Relaxed surfaces of Li3URh4 (P4/mmm)

Miller indices refer to the conventional cell with roughly a = 4.1 Å, c = 6.8 Å. A slab's termination, or an adsorbate's site, needn't be the most stable one. Unless it was free, the lattice is the bulk crystal's, which may come from another functional.

A (112) slab (15 Li, 20 Rh and 5 U atoms), relaxed in r2SCAN:
40
Lattice="5.7434 0 0 0 8.9155 0 0 0 24.2074" pbc="T T F"
Li 0 2.268 6.284
Rh 1.463 0.374 7.513
Rh 4.281 0.374 7.513
U 2.872 2.31 7.524
Li 2.872 6.783 7.481
Rh 1.395 4.12 7.644
Rh 4.349 4.12 7.644
Li 0 6.84 7.57
Li 2.872 5.171 9.726
U 0 0.831 9.841
Li 0 5.162 9.784
Rh 1.416 7.559 9.762
Rh 4.327 7.559 9.762
Li 2.872 0.723 9.905
Rh 1.427 2.802 10.038
Rh 4.317 2.802 10.038
Rh 1.457 5.71 11.941
Rh 4.287 5.71 11.941
Li 0 3.366 12.104
Li 2.872 3.366 12.104
Li 0 7.823 12.104
U 2.872 7.823 12.104
Rh 1.457 1.021 12.267
Rh 4.287 1.021 12.267
Rh 1.427 3.929 14.17
Rh 4.317 3.929 14.17
Li 2.872 6.009 14.302
Li 0 1.569 14.423
U 0 5.9 14.366
Rh 1.416 8.087 14.445
Rh 4.327 8.087 14.445
Li 2.872 1.56 14.481
Rh 1.395 2.611 16.564
Rh 4.349 2.611 16.564
Li 0 8.806 16.637
U 2.872 4.421 16.683
Rh 1.463 6.357 16.694
Rh 4.281 6.357 16.694
Li 2.872 8.864 16.726
Li 0 4.463 17.923

A (312) slab (27 Li, 36 Rh and 9 U atoms), relaxed in r2SCAN:
72
Lattice="8.9155 0 0 1.5156 10.4964 0 0 0 25.0356" pbc="T T F"
Li 3.937 1.712 7.169
Li 0.248 1.695 7.331
Li 5.27 6.834 7.589
Rh 10.146 8.872 7.614
U 9.292 6.768 7.785
Rh 5.178 3.99 7.946
Rh 9.341 4.533 7.875
Rh 6.257 9.635 7.86
Li 2.894 5.036 8.149
Li 3.636 10.194 8.616
U 6.533 0.116 8.798
Rh 7.043 2.385 8.863
Rh 2.203 2.522 8.95
Rh 3.063 7.559 9.017
Rh 7.484 7.56 9.046
Li 7.158 4.998 9.137
Rh 8.771 0.457 9.696
U 4.342 3.153 9.967
Rh 4.127 0.652 10.101
Rh 4.97 5.798 10.061
Li 9.678 8.434 10.117
Li 8.997 3.17 10.207
Li 5.234 8.484 10.157
Rh 9.324 5.836 10.371
U 2.689 6.463 11.129
Li 1.916 1.261 11.326
Li 6.324 1.366 11.347
Rh 2.93 9.231 11.302
Rh 7.503 9.323 11.253
Rh 6.635 3.825 11.417
Rh 2.243 3.918 11.377
Li 7.047 6.61 11.427
Rh 8.568 1.891 12.402
Rh 4.186 2.142 12.538
Li 4.458 4.714 12.518
Li 8.915 4.714 12.518
Rh 4.729 7.286 12.497
Li 5.216 9.962 12.518
U 9.673 9.962 12.518
Rh 9.263 7.537 12.634
Li 1.869 2.818 13.608
Rh 2.28 5.603 13.619
Rh 5.985 0.197 13.733
Rh 6.672 5.51 13.659
Li 2.591 8.062 13.689
Li 6.999 8.167 13.709
Rh 1.412 0.105 13.782
U 6.227 2.965 13.907
Rh 8.507 3.592 14.664
Li 8.834 6.258 14.828
Li 3.682 0.944 14.878
Li 8.152 0.994 14.918
Rh 4.788 8.775 14.935
Rh 3.945 3.63 14.974
U 4.573 6.275 15.069
Rh 9.06 8.971 15.339
Li 1.758 4.43 15.899
Rh 1.431 1.868 15.99
Rh 5.852 1.869 16.019
Rh 6.713 6.906 16.086
Rh 1.872 7.043 16.172
U 2.382 9.312 16.238
Li 6.795 9.73 16.419
Li 6.022 4.392 16.887
Rh 3.737 5.438 17.09
Rh 8.49 4.895 17.161
Rh 4.174 10.289 17.176
U 8.538 2.659 17.251
Rh 7.685 0.556 17.422
Li 3.645 2.594 17.447
Li 8.667 7.733 17.704
Li 4.979 7.716 17.867

A (110) slab (18 Li, 24 Rh and 6 U atoms), relaxed in r2SCAN:
48
Lattice="5.7434 0 0 0 6.819 0 0 0 32.6502" pbc="T T F"
Rh 1.47 3.839 8.104
Rh 4.273 3.839 8.104
Li 2.872 1.686 8.267
Li 0 5.967 8.877
Li 2.872 5.914 9.01
U 0 2.444 9.204
Rh 1.422 0.909 10.374
Rh 4.321 0.909 10.374
Rh 1.441 4.578 10.755
Rh 4.302 4.578 10.755
U 2.872 2.954 11.825
Li 0 3.055 12.076
Li 0 6.358 12.079
Li 2.872 6.353 12.086
Rh 1.467 1.444 13.243
Rh 4.277 1.444 13.243
Rh 1.416 4.809 13.629
Rh 4.327 4.809 13.629
Li 2.872 3.168 14.788
Li 0 6.686 14.833
Li 2.872 6.689 14.842
U 0 3.279 14.95
Rh 1.413 1.647 16.165
Rh 4.33 1.647 16.165
Rh 1.459 5.172 16.485
Rh 4.285 5.172 16.485
U 2.872 3.54 17.7
Li 0 0.13 17.809
Li 2.872 0.133 17.817
Li 0 3.651 17.863
Rh 1.456 2.01 19.021
Rh 4.288 2.01 19.021
Rh 1.405 5.375 19.407
Rh 4.338 5.375 19.407
Li 0 0.466 20.564
Li 2.872 0.461 20.571
Li 2.872 3.764 20.574
U 0 3.865 20.825
Rh 1.431 2.241 21.895
Rh 4.313 2.241 21.895
Rh 1.449 5.91 22.276
Rh 4.294 5.91 22.276
U 2.872 4.375 23.446
Li 0 0.905 23.64
Li 2.872 0.852 23.774
Li 0 5.133 24.383
Rh 1.401 2.98 24.546
Rh 4.342 2.98 24.546

A (113) slab (36 Li, 48 Rh and 12 U atoms), relaxed in r2SCAN:
96
Lattice="5.7434 0 0 0 21.9744 0 0 0 26.1136" pbc="T T F"
Li 0 2.441 7.13
Li 2.872 12.945 7.456
Li 2.872 20.22 7.546
Li 0 20.103 7.56
Rh 1.437 0.352 7.986
Rh 4.307 0.352 7.986
U 2.872 2.207 8.377
Rh 1.388 10.919 8.43
Rh 4.355 10.919 8.43
U 0 12.97 8.62
Rh 1.474 14.77 8.822
Rh 4.269 14.77 8.822
Rh 1.386 3.909 8.92
Rh 4.357 3.909 8.92
Li 0 17.486 9.196
Li 2.872 17.584 9.242
Li 2.872 6.431 9.343
Li 0 6.605 9.392
Rh 1.41 19.908 9.782
Rh 4.334 19.908 9.782
Rh 1.427 8.791 10.243
Rh 4.316 8.791 10.243
Li 2.872 21.926 10.301
U 0 21.957 10.371
U 2.872 11.307 10.606
Li 0 11.003 10.664
Rh 1.399 1.903 10.901
Rh 4.345 1.903 10.901
Li 0 15.467 11.02
Li 2.872 4.184 11.109
Rh 1.422 13.234 11.081
Rh 4.321 13.234 11.081
Li 2.872 15.467 11.069
Li 0 4.211 11.153
Rh 1.45 17.669 11.54
Rh 4.293 17.669 11.54
Rh 1.471 6.373 11.695
Rh 4.272 6.373 11.695
Li 0 19.642 12.212
U 2.872 19.643 12.156
U 0 8.671 12.299
Li 2.872 8.78 12.298
Rh 1.45 10.963 12.814
Rh 4.293 10.963 12.814
Rh 1.47 21.604 12.815
Rh 4.273 21.604 12.815
Li 2.872 1.849 12.945
Li 0 1.818 12.972
Li 2.872 13.13 13.142
Li 0 13.098 13.168
Rh 1.422 3.985 13.299
Rh 4.322 3.985 13.299
Rh 1.401 15.319 13.299
Rh 4.342 15.319 13.299
Li 0 6.168 13.816
U 2.872 6.277 13.814
Li 2.872 17.281 13.902
U 0 17.279 13.958
Rh 1.4 8.575 14.419
Rh 4.343 8.575 14.419
Rh 1.421 19.254 14.573
Rh 4.322 19.254 14.573
Rh 1.449 1.714 15.033
Rh 4.294 1.714 15.033
Li 2.872 10.737 14.961
Li 0 10.764 15.004
Li 0 21.455 15.045
Li 2.872 21.456 15.093
Rh 1.473 13.045 15.212
Rh 4.27 13.045 15.212
Li 2.872 3.945 15.45
U 0 3.641 15.507
U 2.872 14.966 15.743
Li 0 14.996 15.813
Rh 1.444 6.157 15.87
Rh 4.299 6.157 15.87
Rh 1.462 17.014 16.332
Rh 4.281 17.014 16.332
Li 2.872 8.343 16.722
Li 0 8.517 16.771
Li 0 19.338 16.872
Li 2.872 19.437 16.918
Rh 1.486 11.039 17.193
Rh 4.258 11.039 17.193
Rh 1.397 0.178 17.292
Rh 4.346 0.178 17.292
U 2.872 1.977 17.493
Rh 1.483 4.029 17.684
Rh 4.26 4.029 17.684
U 0 12.741 17.737
Rh 1.435 14.596 18.127
Rh 4.308 14.596 18.127
Li 0 16.702 18.568
Li 2.872 16.819 18.554
Li 0 2.003 18.657
Li 2.872 12.507 18.984

A (114) slab (24 Li, 32 Rh and 8 U atoms), relaxed in r2SCAN:
64
Lattice="5.7434 0 0 0 13.3583 0 0 0 27.1495" pbc="T T F"
Li 0 2.005 7.107
Rh 1.496 13.178 7.791
Rh 4.247 13.178 7.791
U 2.872 1.793 8.348
Li 2.872 9.068 8.407
Li 0 9.065 8.464
Rh 1.387 3.48 8.917
Rh 4.357 3.48 8.917
Rh 1.431 10.969 9.463
Rh 4.313 10.969 9.463
Li 2.872 6.039 9.65
Li 0 6.108 9.71
U 0 13.287 9.944
Li 2.872 12.917 10.148
Rh 1.445 8.287 10.589
Rh 4.299 8.287 10.589
Rh 1.447 1.575 10.92
Rh 4.297 1.575 10.92
Li 0 3.775 11.244
Li 2.872 3.786 11.19
U 2.872 10.284 11.495
Li 0 10.379 11.494
Rh 1.433 5.823 12.026
Rh 4.31 5.823 12.026
Rh 1.439 12.33 12.208
Rh 4.304 12.33 12.208
U 0 7.773 12.788
Li 0 1.032 12.932
Li 2.872 1.028 12.946
Li 2.872 7.736 12.937
Rh 1.456 3.207 13.402
Rh 4.287 3.207 13.402
Rh 1.416 9.705 13.748
Rh 4.328 9.705 13.748
Li 0 5.176 14.212
Li 0 11.884 14.203
Li 2.872 11.88 14.217
U 2.872 5.139 14.362
Rh 1.432 0.582 14.941
Rh 4.311 0.582 14.941
Rh 1.438 7.089 15.124
Rh 4.305 7.089 15.124
Li 2.872 2.533 15.656
U 0 2.628 15.654
Li 2.872 9.137 15.906
Li 0 9.126 15.96
Rh 1.425 11.337 16.229
Rh 4.319 11.337 16.229
Rh 1.427 4.625 16.56
Rh 4.317 4.625 16.56
Li 0 13.354 17.001
U 2.872 12.983 17.206
Li 2.872 6.804 17.439
Li 0 6.873 17.5
Rh 1.441 1.943 17.687
Rh 4.302 1.943 17.687
Rh 1.485 9.432 18.233
Rh 4.258 9.432 18.233
Li 0 3.844 18.743
Li 2.872 3.847 18.686
U 0 11.119 18.802
Rh 1.375 13.092 19.359
Rh 4.368 13.092 19.359
Li 2.872 10.907 20.042

A (213) slab (24 Li, 32 Rh and 8 U atoms), relaxed in r2SCAN with the first 24 atoms held:
64
Lattice="8.9155 0 0 1.85 8.8907 0 0 0 26.4172" pbc="T T F"
Li 5.216 4.48 11.257
U 9.673 4.48 11.257
Rh 2.988 5.871 11.613
Rh 7.443 5.872 11.611
Li 5.216 7.263 11.967
Li 9.673 7.263 11.967
Rh 2.988 8.654 12.322
Rh 7.443 8.654 12.321
Li 3.366 1.155 12.676
U 7.823 1.155 12.676
Rh 1.138 2.546 13.032
Rh 5.593 2.546 13.03
Li 3.366 3.938 13.386
Li 7.823 3.938 13.386
Rh 1.138 5.329 13.741
Rh 5.593 5.329 13.739
Li 3.366 6.72 14.095
U 7.823 6.72 14.095
Rh 5.593 8.112 14.449
Rh 10.053 8.111 14.451
Li 1.516 0.612 14.804
Li 5.973 0.612 14.804
Rh 3.743 2.004 15.158
Rh 8.203 2.003 15.16
Li 4.804 8.025 7.443
Li 8.854 8.348 7.549
Li 2.339 5.403 7.87
Rh 4.634 1.034 8.142
Rh 0.633 1.298 8.12
U 2.687 2.267 8.344
Li 6.917 2.513 8.296
Rh 4.347 3.823 8.747
Rh 9.232 3.895 8.971
Li 6.924 5.257 8.955
Rh 4.438 6.403 9.396
Rh 9.344 6.604 9.403
U 2.501 7.707 9.826
Li 6.947 7.868 9.788
Rh 7.467 0.411 9.992
Rh 2.809 0.23 10.137
Li 0.766 1.703 10.56
Li 5.133 1.73 10.553
Rh 7.383 3.056 10.932
Rh 2.898 3.108 10.974
U 5.781 3.338 15.576
Li 1.535 3.374 15.586
Rh 3.779 4.827 15.794
Rh 8.213 4.809 15.771
Li 1.565 6.133 16.243
Li 5.964 6.139 16.183
Rh 3.913 7.621 16.539
Rh 8.161 7.423 16.785
Li 10.538 8.879 16.931
U 4.268 0.053 17.059
Rh 6.311 1.171 17.396
Rh 2.43 1.381 17.451
Li 8.822 2.624 17.727
Rh 6.505 3.882 17.745
Rh 2.547 4.075 18.06
Li 8.943 5.336 18.397
U 4.141 5.748 18.468
Rh 2.217 6.919 18.634
Rh 6.303 6.365 18.664
Li 4.498 2.506 18.954

A (113) slab (18 Li, 24 Rh and 6 U atoms), relaxed in r2SCAN with the first 20 atoms held:
48
Lattice="5.7434 0 0 2.8717 10.9872 0 0 0 25.669" pbc="T T F"
Rh 1.436 2.049 10.83
Rh 4.308 2.049 10.83
Li 2.872 4.232 11.275
Li 5.743 4.232 11.275
Rh 4.308 6.415 11.719
Rh 7.179 6.415 11.719
Li 2.872 8.6 12.166
U 5.743 8.6 12.166
Rh 4.308 10.784 12.612
Rh 7.179 10.784 12.612
Li 2.872 1.98 13.057
Li 5.743 1.98 13.057
Rh 1.436 4.163 13.501
Rh 4.308 4.163 13.501
U 2.872 6.348 13.948
Li 5.743 6.348 13.948
Rh 4.308 8.533 14.395
Rh 7.179 8.533 14.395
Li 2.872 10.716 14.839
Li 5.743 10.716 14.839
Li 5.743 2.318 7.2
Li 2.872 8.956 7.759
Li 5.743 9.045 7.768
Rh 1.438 0.224 8.066
Rh 4.306 0.224 8.066
U 2.872 2.156 8.382
Rh 1.398 3.906 8.869
Rh 4.345 3.906 8.869
Li 2.872 6.362 9.399
Li 5.743 6.491 9.427
Rh 4.289 8.773 9.98
Rh 7.198 8.773 9.98
Li 5.743 10.908 10.311
U 5.743 0.108 10.398
Rh 1.441 1.935 15.142
Rh 4.302 1.935 15.142
Li 2.872 4.094 15.68
U 5.743 3.838 15.768
Rh 4.301 6.24 16.077
Rh 7.186 6.24 16.077
Li 2.872 8.496 16.735
Li 5.743 8.605 16.754
Rh 1.397 0.228 17.234
Rh 4.346 0.228 17.234
U 2.872 2.003 17.58
Rh 1.494 4.072 17.92
Rh 4.25 4.072 17.92
Li 5.743 1.965 18.737

A (100) slab (9 Li, 12 Rh and 3 U atoms), relaxed in r2SCAN with the first 8 atoms held:
24
Lattice="4.0612 0 0 0 6.819 0 0 0 25.573" pbc="T T F"
Li 0 0 11.771
Rh 2.031 1.703 11.771
Li 0 3.409 11.771
Rh 2.031 5.116 11.771
Li 2.031 0 13.802
Rh 0 1.703 13.802
U 2.031 3.409 13.802
Rh 0 5.116 13.802
Li 0 3.409 7.072
Li 0 0 7.577
Rh 2.031 1.798 7.89
Rh 2.031 5.021 7.89
U 2.031 3.409 9.625
Li 2.031 0 9.77
Rh 0 1.643 9.787
Rh 0 5.176 9.787
Li 0 3.409 15.778
Li 0 0 15.892
Rh 2.031 1.667 15.864
Rh 2.031 5.152 15.864
Rh 0 1.851 17.79
U 2.031 3.409 17.826
Rh 0 4.968 17.79
Li 2.031 0 18.216

A (214) slab (27 Li, 36 Rh and 9 U atoms), relaxed in r2SCAN with the first 28 atoms held:
72
Lattice="9.0811 0 0 3.6324 9.9638 0 0 0 26.6087" pbc="T T F"
Li 7.265 1.639 11.44
Rh 8.173 4.131 11.439
Li 9.081 6.621 11.44
Rh 9.989 9.111 11.441
U 0.908 2.302 12.061
Rh 1.816 4.793 12.06
Li 2.724 7.283 12.061
Rh 3.632 9.773 12.062
Rh 2.724 0.472 12.684
Li 3.632 2.964 12.683
Rh 4.541 5.455 12.682
Li 5.449 7.946 12.683
Rh 5.449 1.134 13.305
U 6.357 3.626 13.304
Rh 7.265 6.118 13.303
Li 8.173 8.608 13.304
Rh 8.173 1.796 13.927
Li 9.081 4.288 13.926
Rh 9.989 6.78 13.925
Li 10.897 9.27 13.926
Rh 1.816 2.458 14.548
U 2.724 4.95 14.547
Rh 3.632 7.442 14.546
Li 4.541 9.932 14.547
Li 3.632 0.63 15.169
Rh 4.541 3.12 15.17
Li 5.449 5.612 15.169
Rh 6.357 8.104 15.168
Li 3.246 6.933 7.511
Li 9.378 9.145 7.662
Rh 1.607 0.249 7.794
Li 4.383 3.568 8.205
Rh 5.56 6.117 8.333
U 6.334 8.286 8.261
Rh 3.996 1.055 8.587
Rh 6.682 1.465 8.85
Li 7.41 4.118 8.83
Rh 8.218 7.037 8.81
Li 10.1 4.768 9.423
Rh 10.779 7.564 9.41
Rh 9.263 2.071 9.478
U 11.783 9.722 9.465
Rh 4.404 7.919 10.138
Li 3.612 5.416 10.154
Li 1.861 0.272 10.277
Rh 2.683 2.824 10.301
U 4.631 0.788 10.816
Rh 5.469 3.413 10.758
Li 6.362 5.963 10.783
Rh 7.218 8.441 10.908
Rh 9.111 8.748 15.707
Rh 7.191 3.828 15.805
U 8.099 6.435 15.835
Li 6.341 1.291 15.859
Rh 9.905 4.416 16.351
Li 10.858 6.959 16.352
Rh 11.899 9.319 16.383
Li 9.08 1.888 16.47
Li 2.668 2.478 17.012
Rh 3.459 5.106 16.99
U 4.581 7.644 17.139
Rh 5.514 9.756 17.186
Rh 4.512 0.271 17.77
Li 5.262 3.082 17.769
Rh 5.954 5.897 17.781
Rh 8.728 6.31 18.113
Rh 7.241 1.094 18.321
Li 7.94 3.864 18.285
U 10.018 8.972 18.353
Li 1.652 4.465 18.847
Rh 11.229 7.096 18.788
Li 6.963 8.167 18.991

A (213) slab (24 Li, 32 Rh and 8 U atoms), relaxed in r2SCAN with the first 22 atoms held:
64
Lattice="8.9155 0 0 1.85 8.8907 0 0 0 26.7712" pbc="T T F"
Rh 2.988 5.871 11.613
Rh 7.443 5.872 11.611
Li 5.216 7.263 11.967
Li 9.673 7.263 11.967
Rh 2.988 8.654 12.322
Rh 7.443 8.654 12.321
Li 3.366 1.155 12.676
U 7.823 1.155 12.676
Rh 1.138 2.546 13.032
Rh 5.593 2.546 13.03
Li 3.366 3.938 13.386
Li 7.823 3.938 13.386
Rh 1.138 5.329 13.741
Rh 5.593 5.329 13.739
Li 3.366 6.72 14.095
U 7.823 6.72 14.095
Rh 5.593 8.112 14.449
Rh 10.053 8.111 14.451
Li 1.516 0.612 14.804
Li 5.973 0.612 14.804
Rh 3.743 2.004 15.158
Rh 8.203 2.003 15.16
Li 4.9 7.953 7.441
Li 2.328 5.4 7.874
Rh 0.596 1.408 8.114
Rh 4.637 1.022 8.166
U 2.692 2.252 8.329
Li 6.874 2.536 8.309
Rh 4.327 3.839 8.73
Rh 9.202 3.95 8.988
Li 6.86 5.254 9.01
Rh 4.366 6.421 9.389
Rh 9.336 6.678 9.375
U 2.453 7.779 9.782
Li 6.942 7.877 9.816
Rh 7.486 0.446 9.986
Rh 2.806 0.231 10.135
Li 0.787 1.722 10.578
Li 5.179 1.741 10.559
Rh 2.971 3.066 10.981
Rh 7.436 3.074 10.963
Li 5.222 4.483 11.223
U 9.829 4.508 11.203
Li 1.467 3.378 15.536
U 5.84 3.363 15.574
Rh 3.75 4.786 15.758
Rh 8.056 4.713 15.977
Li 5.946 6.179 16.212
Li 1.499 6.14 16.28
Rh 3.773 7.568 16.466
Rh 8.224 7.59 16.485
Li 8.633 0.073 16.93
U 3.936 0.024 17.094
Rh 6.256 1.594 17.239
Rh 2.145 1.454 17.329
Li 8.546 2.788 17.821
Rh 2.238 4.085 17.987
Rh 6.138 4.44 18.28
U 4.091 5.448 18.382
Li 8.852 5.718 18.448
Rh 6.499 7.209 18.511
Rh 2.459 6.952 18.735
Li 4.269 2.439 18.914
Li 8.705 8.729 19.052
